Relaxed structures: Ia-3 Gd2O3(110) on I4/mcm CsN3(112)

2 cells of Gd2O3(110) on 3 of CsN3(112), with [001] along [1-31]; the film is strained by +5.0% and −1.7% in the plane and −1.1% along its normal. The learned potential PET-MAD placed the film on the substrate, for up to three pairs of terminations. DFT then relaxed up to 6 Å on each side of the interface, with the rest of the substrate held and the rest of the film rigid, and the same atoms of each slab alone.

The strained slab of Ia-3 Gd2O3(110) alone (80 Gd and 120 O atoms), relaxed in r2SCAN+rVV10:
200
Lattice="6.0835 9.1874 0 -12.167 9.1874 0 0 0 30.24" pbc="T T F"
O -5.162 9.784 6.534
O 3.963 9.784 6.534
Gd -5.497 5.085 6.606
O -1.866 8.141 6.557
Gd -8.539 14.273 6.606
O -4.908 17.328 6.557
O -3.276 5.055 6.737
O 1.434 5.502 6.742
O -6.317 14.243 6.737
O -1.607 14.689 6.742
Gd -2.872 2.743 6.817
Gd -8.974 7.34 6.776
Gd 0.152 7.34 6.776
Gd -5.914 11.93 6.817
O -0.744 3.054 6.899
O -8.272 12.194 6.937
O -3.786 12.241 6.899
O 0.853 12.193 6.937
Gd 0.059 0.892 6.961
Gd -2.983 10.08 6.961
O -8.052 8.748 8.126
O 1.073 8.748 8.126
O -5.232 6.533 8.25
O 3.893 6.533 8.25
Gd -2.882 6.707 8.154
Gd -5.923 15.894 8.154
Gd 0.385 4.192 8.374
Gd -2.657 13.38 8.374
O 1.351 2.07 8.464
O -0.65 6.378 8.533
Gd -5.769 8.832 8.466
Gd 3.357 8.832 8.467
O -1.691 11.257 8.464
O -3.692 15.565 8.533
O -3.522 8.961 8.808
O 5.603 8.96 8.808
Gd -8.626 10.946 8.77
Gd 0.499 10.946 8.77
O -6.281 11.091 8.832
O 2.844 11.091 8.832
O -0.692 3.151 10.205
O -3.214 5.608 10.181
Gd -8.617 7.531 10.17
Gd 0.508 7.531 10.17
O -3.734 12.338 10.205
O -6.256 14.795 10.181
O 1.352 5.293 10.3
O -1.689 14.48 10.3
Gd 0.479 1.157 10.4
Gd -5.565 5.698 10.377
Gd 3.56 5.698 10.377
Gd -2.563 10.345 10.4
O -8.311 12.552 10.437
O 0.814 12.552 10.437
O -6.447 7.943 10.527
O 2.678 7.943 10.527
Gd -2.908 3.321 10.609
O -9.467 9.688 10.578
O -0.342 9.688 10.578
Gd -5.95 12.509 10.609
O -3.339 8.815 11.928
O 5.786 8.815 11.928
Gd 0.146 4.409 12.012
O -0.445 6.783 12.022
Gd -2.896 13.597 12.012
O -3.487 15.97 12.022
O -6.494 10.827 12.127
O 2.631 10.827 12.127
Gd -2.701 6.557 12.241
Gd -8.786 11.151 12.242
Gd 0.339 11.151 12.242
Gd -5.743 15.745 12.241
O 1.088 2.288 12.357
O -1.954 11.476 12.357
O -4.957 6.333 12.46
O 4.168 6.333 12.46
Gd -5.548 8.708 12.47
Gd 3.577 8.708 12.47
O -2.065 4.303 12.555
O -5.106 13.49 12.555
Gd -11.609 9.817 13.884
Gd -2.484 9.817 13.884
O -8.12 12.593 13.934
O 1.005 12.593 13.934
O 1.011 5.167 13.963
O -2.03 14.354 13.963
Gd -2.867 2.793 14.108
Gd -8.966 7.412 14.127
Gd 0.159 7.412 14.127
O -9.286 9.768 14.058
O -0.16 9.768 14.058
Gd -5.909 11.98 14.108
O -6.76 7.842 14.185
O 2.366 7.842 14.185
O -2.153 7.518 14.288
O -4.696 9.973 14.284
O 4.429 9.973 14.284
O -5.195 16.705 14.288
Gd -5.917 5.559 14.35
Gd 3.208 5.558 14.35
O 0.862 1.964 15.745
O -1.916 4.163 15.666
O -2.179 11.151 15.745
Gd -8.989 11.336 15.747
Gd 0.136 11.336 15.747
O -4.958 13.351 15.666
O -4.723 6.702 15.92
O 4.402 6.702 15.92
Gd 0.342 4.26 15.99
Gd -5.746 8.858 15.992
Gd 3.38 8.858 15.992
Gd -2.7 13.447 15.99
O -6.766 11.011 16.064
O 2.359 11.011 16.064
Gd -2.497 6.371 16.233
O -0.181 6.558 16.236
Gd -5.538 15.559 16.233
O -3.223 15.746 16.236
O 2.596 4.36 16.315
O -0.445 13.547 16.315
Gd -2.527 2.968 17.632
Gd -5.569 12.156 17.632
O -6.792 7.739 17.697
O 2.333 7.739 17.697
O -9.334 10.191 17.694
O -0.209 10.191 17.694
O -4.727 9.868 17.795
O 4.398 9.868 17.795
Gd 0.52 1.111 17.855
Gd -5.58 5.731 17.873
Gd 3.546 5.731 17.873
O -2.2 7.939 17.925
Gd -2.522 10.298 17.855
O -5.242 17.126 17.925
O -0.332 3.357 18.019
O -3.366 5.117 18.048
O -3.374 12.545 18.019
O -6.407 14.304 18.048
Gd -9.007 7.89 18.098
Gd 0.119 7.89 18.098
O 2.73 4.246 19.365
O -0.312 13.433 19.365
Gd -5.944 8.996 19.463
Gd 3.182 8.996 19.463
O -6.553 11.37 19.453
O 2.572 11.37 19.453
O -0.396 6.219 19.596
O -3.438 15.407 19.596
Gd -2.687 6.55 19.681
Gd -8.787 11.144 19.665
Gd 0.338 11.144 19.665
Gd -5.729 15.737 19.681
O -4.979 6.902 19.769
O 4.146 6.902 19.769
O 1.143 1.764 19.938
Gd 0.563 4.118 19.879
O -1.899 10.952 19.938
Gd -2.478 13.305 19.879
O -8.158 8.881 20.013
O 0.967 8.881 20.013
Gd -5.5 5.292 21.319
O -5.011 9.825 21.332
O 4.114 9.825 21.332
Gd -8.542 14.479 21.319
O -3.232 5.167 21.426
O -2.02 8.011 21.377
O -6.274 14.354 21.426
O -5.062 17.198 21.377
Gd -2.893 2.86 21.544
Gd -5.935 12.047 21.544
O -0.671 3.256 21.626
O -3.712 12.443 21.626
O 1.384 5.357 21.725
Gd -8.967 7.36 21.653
Gd 0.159 7.36 21.653
O -8.246 12.132 21.656
O 0.88 12.132 21.656
O -1.658 14.545 21.725
Gd 0.23 1.008 21.925
Gd -2.811 10.195 21.925
O -5.207 6.746 22.935
O 3.918 6.746 22.935
Gd -2.949 6.887 23.046
O -8.042 8.86 22.992
O 1.083 8.86 22.992
Gd -5.99 16.075 23.046
Gd 0.32 4.275 23.2
Gd -5.691 8.93 23.197
Gd 3.434 8.93 23.197
Gd -2.721 13.462 23.2
O 1.477 2.326 23.342
O -0.882 6.093 23.342
O -1.565 11.514 23.342
O -3.924 15.28 23.342
Gd -8.529 10.894 23.386
Gd 0.597 10.894 23.386
O -6.369 11.127 23.521
O 2.756 11.126 23.521
O -3.542 8.923 23.59
O 5.584 8.923 23.59
